Relaxed structures: P63mc Ru7B3(0001) on Pmn21 Cu2HgSiS4(010)

2 cells of Ru7B3(0001) on 2 of Cu2HgSiS4(010), with [11-20] along [100]; the film is strained by +1.7% and −3.2% in the plane and +0.9% along its normal. The learned potential PET-MAD placed the film on the substrate, for up to three pairs of terminations. DFT then relaxed up to 6 Å on each side of the interface, with the rest of the substrate held and the rest of the film rigid, and the same atoms of each slab alone.

The interface (30 B, 32 Cu, 16 Hg, 70 Ru, 64 S and 16 Si atoms), relaxed in r2SCAN+rVV10:
228
Lattice="0 7.58 0 -12.498 0 0 0 0 50.4" pbc="T T F"
S -7.129 1.705 7.426
S -0.88 1.705 7.426
S -7.134 5.898 7.418
S -0.885 5.898 7.418
S -10.461 0.006 8.057
S -4.212 0.006 8.057
Cu -9.2 1.817 8.19
Cu -2.951 1.817 8.19
Cu -9.204 5.772 8.183
Cu -2.955 5.772 8.183
Si -6.332 0.009 8.427
Si -0.083 0.009 8.427
Hg -6.313 3.809 8.603
Hg -0.064 3.809 8.603
S -9.999 3.794 8.819
S -3.75 3.794 8.819
Hg -9.321 0.004 10.514
Hg -3.072 0.004 10.514
S -6.771 0.001 10.552
S -0.522 0.001 10.552
Si -9.4 3.795 10.878
Si -3.151 3.795 10.878
S -7.271 3.791 11.036
S -1.022 3.791 11.036
Cu -12.497 1.874 11.734
Cu -6.248 1.874 11.734
Cu -12.494 5.706 11.732
Cu -6.245 5.706 11.732
S -10.223 2.069 11.845
S -3.973 2.069 11.845
S -10.219 5.523 11.844
S -3.97 5.523 11.844
S -7.096 1.689 13.869
S -0.847 1.689 13.869
S -7.096 5.891 13.869
S -0.847 5.891 13.869
Cu -9.366 1.909 13.966
Cu -3.117 1.909 13.966
Cu -9.366 5.671 13.966
Cu -3.117 5.671 13.966
S -10.392 0 14.697
S -4.143 0 14.697
Si -6.273 0 14.894
Si -0.024 0 14.894
Hg -12.456 3.79 15.078
S -9.921 3.79 15.147
Hg -6.207 3.79 15.078
S -3.671 3.79 15.147
Hg -9.332 0 17.045
S -6.796 0 16.976
Hg -3.083 0 17.045
S -0.547 0 16.976
Si -9.398 3.79 17.229
Si -3.149 3.79 17.229
S -7.268 3.79 17.426
S -1.019 3.79 17.426
Cu -12.49 1.881 18.157
Cu -6.241 1.881 18.157
Cu -12.49 5.699 18.157
Cu -6.241 5.699 18.157
S -10.221 2.101 18.254
S -3.972 2.101 18.254
S -10.221 5.479 18.254
S -3.972 5.479 18.254
S -7.096 1.689 20.289
S -0.847 1.689 20.289
S -7.096 5.891 20.289
S -0.847 5.891 20.289
Cu -9.366 1.909 20.386
Cu -3.117 1.909 20.386
Cu -9.366 5.671 20.386
Cu -3.117 5.671 20.386
S -10.392 0 21.117
S -4.143 0 21.117
Si -6.273 0 21.314
Si -0.024 0 21.314
Hg -12.456 3.79 21.498
Hg -6.207 3.79 21.498
S -9.921 3.79 21.567
S -3.671 3.79 21.567
S -6.796 0 23.396
S -0.547 0 23.396
Hg -9.332 0 23.465
Hg -3.083 0 23.465
Si -9.398 3.79 23.649
Si -3.149 3.79 23.649
S -7.268 3.79 23.846
S -1.019 3.79 23.846
Cu -12.49 1.881 24.577
Cu -6.241 1.881 24.577
Cu -12.49 5.699 24.577
Cu -6.241 5.699 24.577
S -10.221 2.101 24.674
S -3.972 2.101 24.674
S -10.221 5.479 24.674
S -3.972 5.479 24.674
S -7.186 1.641 26.643
S -0.821 1.649 26.691
S -7.153 5.902 26.67
S -0.809 5.855 26.659
Cu -3.074 1.84 26.775
Cu -3.07 5.735 26.769
Cu -9.489 1.91 26.903
Cu -9.448 5.677 26.893
S -4.127 7.576 27.598
Hg -12.236 3.748 27.684
S -3.839 3.791 27.694
Si -6.285 7.572 27.68
Hg -6.365 3.719 27.782
Si -0.061 7.529 27.796
S -10.388 7.567 27.798
S -9.844 3.804 28.299
S -6.763 0.061 29.727
S -0.887 7.37 29.687
Si -3.422 3.818 29.752
S -1.339 3.798 29.819
Hg -3.363 0.148 30.073
Hg -9.397 0.329 30.189
S -7.192 4.191 30.209
Si -9.242 3.725 30.496
S -4.618 2.394 30.938
S -4.472 5.348 30.901
S -11.401 5.736 31.308
S -11.681 1.657 31.425
Cu -7.223 1.403 31.487
Cu -1.143 5.214 31.539
Cu -7.416 6.219 31.455
Cu -1.256 2.54 31.596
Ru -9.632 2.264 32.277
Ru -9.627 5.035 32.5
Ru -0.938 0.108 32.64
Ru -3.366 1.421 32.57
Ru -7.268 3.788 32.625
Ru -3.309 6.279 32.617
Ru -10.795 7.469 32.643
Ru -4.637 3.871 32.759
Ru -8.189 0.084 33.541
Ru -12.117 2.429 33.592
Ru -12.078 5.229 33.601
Ru -5.89 6.212 33.632
Ru -5.881 1.512 33.653
Ru -1.946 3.875 33.668
B -7.914 5.532 33.732
B -4.338 0.072 33.824
B -1.665 1.748 33.784
B -7.959 2.208 33.819
B -10.408 3.65 33.802
B -1.569 5.981 33.772
Ru -12.282 0.06 34.934
Ru -9.954 1.538 34.919
Ru -6.085 3.851 34.921
Ru -2.441 0.054 34.962
Ru -3.746 2.426 34.963
Ru -8.656 3.936 35.023
Ru -3.762 5.285 34.977
Ru -9.966 6.239 34.957
Ru -5.083 0.065 35.848
Ru -7.407 1.469 35.82
Ru -1.154 2.417 35.829
Ru -11.318 3.857 35.809
Ru -1.147 5.284 35.829
Ru -7.42 6.263 35.822
B -8.984 0.1 36.213
B -11.641 1.683 36.228
B -2.699 3.853 36.181
B -11.643 6.008 36.23
B -5.425 2.244 36.253
B -5.441 5.464 36.255
Ru -0.918 0.066 37.3
Ru -3.24 1.454 37.304
Ru -9.482 2.443 37.302
Ru -7.157 3.853 37.328
Ru -9.474 5.255 37.298
Ru -3.239 6.248 37.305
Ru -10.77 0.046 37.381
Ru -4.491 3.852 37.366
Ru -12.1 2.469 38.147
Ru -5.851 6.259 38.147
Ru -8.149 0.056 38.17
Ru -5.836 1.457 38.158
Ru -1.9 3.846 38.17
Ru -12.085 5.247 38.158
B -4.236 0.052 38.57
B -1.564 1.683 38.611
B -7.815 2.224 38.597
B -10.485 3.842 38.57
B -7.813 5.473 38.611
B -1.566 6.014 38.597
Ru -9.971 1.509 39.65
Ru -3.722 5.299 39.65
Ru -12.305 0.058 39.693
Ru -3.715 2.394 39.656
Ru -6.056 3.848 39.693
Ru -9.964 6.184 39.656
Ru -2.436 0.054 39.775
Ru -8.685 3.844 39.775
Ru -5.038 0.057 40.584
Ru -7.374 1.478 40.561
Ru -1.122 2.429 40.567
Ru -11.287 3.847 40.584
Ru -1.125 5.268 40.561
Ru -7.371 6.218 40.567
B -8.98 0.06 40.833
B -2.731 3.85 40.833
B -11.64 1.67 40.914
B -5.391 2.233 40.91
B -5.391 5.46 40.914
B -11.64 6.023 40.91
Ru -10.764 0.055 42.057
Ru -0.836 0.056 42.145
Ru -3.252 1.537 42.103
Ru -9.5 2.366 42.095
Ru -7.085 3.846 42.145
Ru -4.515 3.845 42.057
Ru -9.501 5.327 42.103
Ru -3.251 6.156 42.095
Ru -8.162 0.057 42.731
Ru -1.913 3.846 42.731
Ru -5.823 1.465 42.767
Ru -12.071 2.438 42.769
Ru -12.072 5.255 42.767
Ru -5.822 6.228 42.769
B -4.297 0.057 42.987
B -1.504 1.776 43.011
B -7.754 2.129 43.012
B -10.546 3.847 42.987
B -7.753 5.566 43.011
B -1.505 5.919 43.012

The strained slab of P63mc Ru7B3(0001) alone (30 B and 70 Ru atoms), relaxed in r2SCAN+rVV10:
100
Lattice="0 7.58 0 -12.498 0 0 0 0 24" pbc="T T F"
Ru -3.278 1.549 6.805
Ru -9.527 2.338 6.806
Ru -9.527 5.338 6.806
Ru -3.277 6.128 6.807
Ru -0.868 0.048 6.874
Ru -7.117 3.838 6.874
Ru -10.765 0.047 7.085
Ru -4.516 3.837 7.085
Ru -8.115 0.048 7.844
B -4.234 0.049 7.839
Ru -5.881 1.388 7.809
Ru -12.131 2.501 7.808
B -10.483 3.838 7.839
Ru -1.866 3.838 7.844
Ru -12.13 5.178 7.809
Ru -5.882 6.29 7.808
B -1.582 1.682 7.955
B -7.831 2.204 7.956
B -7.831 5.471 7.955
B -1.582 5.994 7.956
Ru -10.012 1.464 9.131
Ru -3.761 2.42 9.133
Ru -3.763 5.254 9.131
Ru -10.01 6.21 9.133
Ru -12.314 0.048 9.16
Ru -2.472 0.047 9.203
Ru -8.721 3.837 9.204
Ru -6.065 3.838 9.16
Ru -5.082 0.049 10.029
Ru -7.406 1.476 10.042
Ru -1.157 2.411 10.04
Ru -11.331 3.839 10.03
Ru -1.157 5.266 10.042
Ru -7.406 6.201 10.04
B -8.972 0.048 10.398
B -11.668 1.678 10.447
B -5.419 2.206 10.443
B -2.723 3.838 10.398
B -5.419 5.468 10.447
B -11.668 5.996 10.443
Ru -0.947 0.05 11.519
Ru -3.239 1.432 11.479
Ru -9.492 2.45 11.475
Ru -7.196 3.84 11.519
Ru -9.488 5.222 11.479
Ru -3.243 6.24 11.475
Ru -10.776 0.044 11.564
Ru -4.527 3.834 11.564
Ru -12.107 2.456 12.35
Ru -5.858 6.246 12.35
Ru -8.156 0.043 12.373
Ru -5.843 1.444 12.36
Ru -1.907 3.833 12.373
Ru -12.092 5.234 12.36
B -4.243 0.039 12.773
B -1.571 1.671 12.814
B -7.822 2.211 12.799
B -10.492 3.829 12.773
B -7.82 5.461 12.814
B -1.573 6.001 12.799
Ru -12.312 0.045 13.895
Ru -9.978 1.496 13.852
Ru -3.722 2.381 13.859
Ru -6.063 3.835 13.895
Ru -3.729 5.286 13.852
Ru -9.971 6.171 13.859
Ru -2.443 0.041 13.977
Ru -8.692 3.831 13.977
Ru -5.046 0.045 14.786
Ru -7.382 1.465 14.764
Ru -1.129 2.416 14.77
Ru -11.294 3.835 14.786
Ru -1.133 5.255 14.764
Ru -7.378 6.206 14.77
B -8.987 0.048 15.035
B -2.738 3.838 15.035
B -11.647 1.658 15.117
B -5.399 2.22 15.113
B -5.398 5.448 15.117
B -11.648 6.01 15.113
Ru -10.771 0.043 16.26
Ru -0.843 0.043 16.347
Ru -3.259 1.524 16.305
Ru -9.507 2.353 16.297
Ru -7.092 3.833 16.347
Ru -4.522 3.833 16.26
Ru -9.508 5.314 16.305
Ru -3.258 6.143 16.297
Ru -8.169 0.044 16.934
Ru -1.92 3.834 16.934
Ru -5.83 1.453 16.969
Ru -12.078 2.425 16.971
Ru -12.079 5.243 16.969
Ru -5.829 6.215 16.971
B -4.304 0.045 17.19
B -1.511 1.763 17.213
B -7.761 2.116 17.215
B -10.553 3.835 17.19
B -7.76 5.553 17.213
B -1.512 5.906 17.215

The interface (30 B, 32 Cu, 16 Hg, 70 Ru, 64 S and 16 Si atoms), relaxed in r2SCAN+rVV10:
228
Lattice="0 7.58 0 -12.498 0 0 0 0 50.4" pbc="T T F"
S -7.129 1.705 7.192
S -0.88 1.705 7.192
S -7.134 5.898 7.184
S -0.885 5.898 7.184
S -10.461 0.006 7.823
S -4.212 0.006 7.823
Cu -9.2 1.817 7.957
Cu -2.951 1.817 7.957
Cu -9.204 5.772 7.95
Cu -2.955 5.772 7.95
Si -6.332 0.009 8.194
Si -0.083 0.009 8.194
Hg -6.313 3.809 8.37
Hg -0.064 3.809 8.37
S -9.999 3.794 8.586
S -3.75 3.794 8.586
Hg -9.321 0.004 10.281
S -6.771 0.001 10.318
Hg -3.072 0.004 10.281
S -0.522 0.001 10.318
Si -9.4 3.795 10.644
Si -3.151 3.795 10.644
S -7.271 3.791 10.802
S -1.022 3.791 10.802
Cu -12.497 1.874 11.501
Cu -6.248 1.874 11.501
Cu -12.494 5.706 11.498
Cu -6.245 5.706 11.498
S -10.223 2.069 11.611
S -3.973 2.069 11.611
S -10.219 5.523 11.611
S -3.97 5.523 11.611
S -7.096 1.689 13.636
S -0.847 1.689 13.636
S -7.096 5.891 13.636
S -0.847 5.891 13.636
Cu -9.366 1.909 13.733
Cu -3.117 1.909 13.733
Cu -9.366 5.671 13.733
Cu -3.117 5.671 13.733
S -10.392 0 14.464
S -4.143 0 14.464
Si -6.273 0 14.661
Si -0.024 0 14.661
Hg -12.456 3.79 14.845
Hg -6.207 3.79 14.845
S -9.921 3.79 14.914
S -3.671 3.79 14.914
S -6.796 0 16.743
S -0.547 0 16.743
Hg -9.332 0 16.812
Hg -3.083 0 16.812
Si -9.398 3.79 16.996
Si -3.149 3.79 16.996
S -7.268 3.79 17.193
S -1.019 3.79 17.193
Cu -12.49 1.881 17.924
Cu -6.241 1.881 17.924
Cu -12.49 5.699 17.924
Cu -6.241 5.699 17.924
S -10.221 2.101 18.021
S -3.972 2.101 18.021
S -10.221 5.479 18.021
S -3.972 5.479 18.021
S -7.096 1.689 20.056
S -0.847 1.689 20.056
S -7.096 5.891 20.056
S -0.847 5.891 20.056
Cu -9.366 1.909 20.153
Cu -3.117 1.909 20.153
Cu -9.366 5.671 20.153
Cu -3.117 5.671 20.153
S -10.392 0 20.883
S -4.143 0 20.883
Si -6.273 0 21.081
Si -0.024 0 21.081
Hg -12.456 3.79 21.265
S -9.921 3.79 21.334
Hg -6.207 3.79 21.265
S -3.671 3.79 21.334
Hg -9.332 0 23.232
S -6.796 0 23.162
Hg -3.083 0 23.232
S -0.547 0 23.162
Si -9.398 3.79 23.416
Si -3.149 3.79 23.416
S -7.268 3.79 23.613
S -1.019 3.79 23.613
Cu -12.49 1.881 24.344
Cu -6.241 1.881 24.344
Cu -12.49 5.699 24.344
Cu -6.241 5.699 24.344
S -10.221 2.101 24.441
S -3.972 2.101 24.441
S -10.221 5.479 24.441
S -3.972 5.479 24.441
S -0.85 1.692 26.447
S -0.85 5.887 26.446
Cu -9.26 1.881 26.524
Cu -9.26 5.697 26.524
S -7 1.682 26.571
Cu -3.123 1.824 26.565
Cu -3.123 5.755 26.565
S -6.999 5.896 26.571
S -10.385 -0.001 27.125
S -4.038 0 27.539
Si -0.017 -0.001 27.463
Hg -12.407 3.79 27.596
S -9.852 3.789 27.602
S -3.598 3.789 27.617
Si -6.146 7.579 27.623
Hg -6.146 3.789 27.836
Hg -9.287 7.579 29.395
S -0.316 7.577 29.529
Si -9.473 3.788 29.706
Si -3.187 3.789 29.71
S -6.858 7.578 29.736
S -1.059 3.788 29.984
Hg -2.651 0.002 30.214
S -7.424 3.788 30.204
S -4.252 2.101 30.426
S -4.248 5.479 30.427
S -10.449 2.052 30.483
S -10.449 5.525 30.484
Cu -6.358 1.468 31.567
Cu -0.116 2.395 31.569
Cu -0.113 5.178 31.571
Cu -6.358 6.103 31.566
Ru -3.693 1.446 32.614
Ru -7.663 3.788 32.612
Ru -3.693 6.128 32.618
Ru -9.986 2.365 32.743
Ru -9.988 5.212 32.743
Ru -1.474 -0.001 32.822
B -5.25 7.577 32.818
B -7.977 1.61 32.938
B -1.698 2.168 32.923
B -1.695 5.413 32.922
B -7.979 5.965 32.936
B -11.569 3.785 32.981
Ru -3.424 3.786 33.699
Ru -9.604 7.578 33.78
Ru -12.095 1.446 33.897
Ru -5.779 2.396 33.924
Ru -5.778 5.177 33.925
Ru -12.095 6.133 33.899
Ru -7.005 7.576 33.901
Ru -0.864 3.79 34.013
Ru -2.163 1.432 34.908
Ru -8.39 2.417 34.851
Ru -10.688 3.788 34.927
Ru -8.39 5.159 34.851
Ru -2.162 6.147 34.909
Ru -4.44 7.579 34.869
B -0.578 0 35.147
B -10.363 1.587 35.174
B -4.123 2.201 35.219
B -6.82 3.787 35.199
B -4.122 5.375 35.218
B -10.362 5.99 35.175
Ru -2.471 3.788 36.239
Ru -6.313 1.419 36.268
Ru -0.054 2.338 36.291
Ru -5.1 3.789 36.336
Ru -0.055 5.24 36.293
Ru -6.312 6.158 36.266
Ru -11.309 7.579 36.305
Ru -8.656 7.578 36.287
Ru -9.961 2.371 37.147
Ru -9.961 5.205 37.148
Ru -3.715 6.181 37.149
Ru -3.716 1.395 37.15
Ru -7.663 3.787 37.21
Ru -1.396 7.577 37.184
B -11.544 3.788 37.512
B -5.304 7.578 37.527
B -7.989 1.614 37.565
B -1.75 2.178 37.558
B -1.75 5.399 37.56
B -7.989 5.963 37.563
Ru -12.048 1.411 38.641
Ru -5.803 2.375 38.647
Ru -5.799 5.201 38.641
Ru -12.052 6.165 38.647
Ru -7.092 -0.001 38.68
Ru -3.508 3.787 38.669
Ru -0.844 3.789 38.68
Ru -9.757 7.577 38.669
Ru -2.161 1.417 39.498
Ru -8.411 2.369 39.503
Ru -10.729 3.788 39.513
Ru -8.41 5.207 39.498
Ru -2.162 6.159 39.503
Ru -4.48 7.578 39.513
B -0.612 0.001 39.901
B -6.86 3.791 39.901
B -10.384 1.661 39.956
B -4.133 2.123 39.956
B -4.135 5.451 39.956
B -10.382 5.913 39.956
Ru -6.346 1.33 40.996
Ru -0.095 2.449 40.994
Ru -5.029 3.787 40.991
Ru -2.32 3.784 40.998
Ru -0.097 5.12 40.996
Ru -6.344 6.239 40.994
Ru -11.278 7.577 40.991
Ru -8.569 7.574 40.998
Ru -3.697 1.41 41.901
Ru -9.944 2.37 41.898
Ru -7.655 3.784 41.881
Ru -9.946 5.2 41.901
Ru -3.695 6.16 41.898
Ru -1.406 7.574 41.881
B -8.014 1.74 42.608
B -1.76 2.039 42.605
B -11.395 3.784 42.582
B -1.765 5.53 42.608
B -8.009 5.829 42.605
B -5.146 7.574 42.582
Ru -12.023 1.305 43.156
Ru -5.775 2.474 43.156
Ru -3.55 3.785 43.153
Ru -0.827 3.783 43.227
Ru -5.774 5.095 43.156
Ru -12.024 6.264 43.156
Ru -9.799 7.575 43.153
Ru -7.076 7.573 43.227

The strained slab of P63mc Ru7B3(0001) alone (30 B and 70 Ru atoms), relaxed in r2SCAN+rVV10:
100
Lattice="0 7.58 0 -12.498 0 0 0 0 24" pbc="T T F"
Ru -7.796 3.86 6.762
Ru -9.955 5.117 6.827
Ru -3.703 6.255 6.822
Ru -1.542 7.513 6.778
B -5.319 0.025 6.873
Ru -3.736 1.444 6.871
B -7.888 1.756 6.895
B -1.645 2.032 6.899
Ru -9.978 2.35 6.863
B -11.571 3.759 6.875
B -1.786 5.252 6.941
B -8.028 6.116 6.943
Ru -5.998 5.437 7.49
Ru -12.255 5.919 7.483
Ru -12.143 1.344 7.771
Ru -5.899 2.472 7.764
Ru -3.423 3.885 7.826
Ru -9.653 7.489 7.823
Ru -7.07 0.169 7.962
Ru -0.832 3.625 7.965
Ru -2.116 1.354 8.934
Ru -8.363 2.438 8.928
Ru -10.704 3.787 8.93
Ru -8.425 5.231 8.907
Ru -2.179 6.134 8.909
Ru -4.454 7.579 8.932
B -10.357 1.63 9.049
B -6.684 3.98 9.042
B -10.508 5.969 9.039
B -0.436 7.391 9.021
B -4.113 2.155 9.053
B -4.261 5.401 9.054
Ru -12.436 5.35 10.122
Ru -6.187 6.021 10.124
Ru -6.237 1.48 10.188
Ru -12.487 2.312 10.194
Ru -11.174 0.08 10.269
Ru -4.923 3.709 10.278
Ru -2.367 3.795 10.252
Ru -8.613 7.576 10.252
Ru -3.667 1.392 11.136
Ru -9.916 2.395 11.134
Ru -7.588 3.791 11.098
Ru -9.91 5.239 11.115
Ru -3.659 6.133 11.121
Ru -1.337 7.576 11.095
B -11.525 3.841 11.4
B -5.276 7.53 11.402
B -7.916 1.63 11.495
B -1.668 2.159 11.494
B -1.629 5.42 11.473
B -7.881 5.949 11.472
Ru -7.063 -0.001 12.617
Ru -12.018 1.411 12.578
Ru -5.773 2.375 12.584
Ru -3.478 3.787 12.606
Ru -0.814 3.789 12.617
Ru -5.769 5.201 12.578
Ru -12.022 6.165 12.584
Ru -9.727 7.577 12.606
Ru -2.131 1.417 13.434
Ru -8.381 2.369 13.44
Ru -10.699 3.788 13.45
Ru -8.38 5.207 13.434
Ru -2.132 6.159 13.44
Ru -4.45 7.578 13.45
B -0.582 0.002 13.837
B -6.831 3.792 13.837
B -10.354 1.661 13.892
B -4.103 2.123 13.893
B -4.105 5.451 13.892
B -10.352 5.913 13.893
Ru -6.317 1.33 14.933
Ru -0.065 2.45 14.93
Ru -5 3.787 14.928
Ru -2.29 3.784 14.935
Ru -0.068 5.12 14.933
Ru -6.314 6.239 14.93
Ru -11.248 7.577 14.928
Ru -8.539 7.574 14.935
Ru -3.668 1.41 15.838
Ru -9.914 2.37 15.835
Ru -7.625 3.785 15.817
Ru -9.917 5.2 15.838
Ru -3.665 6.161 15.835
Ru -1.376 7.575 15.817
B -7.985 1.74 16.544
B -1.731 2.039 16.541
B -11.365 3.784 16.518
B -1.736 5.53 16.544
B -7.98 5.829 16.541
B -5.116 7.574 16.518
Ru -11.993 1.305 17.092
Ru -5.745 2.474 17.092
Ru -3.52 3.785 17.09
Ru -5.744 5.095 17.092
Ru -11.995 6.264 17.092
Ru -9.769 7.575 17.09
Ru -0.797 3.783 17.164
Ru -7.046 7.573 17.164
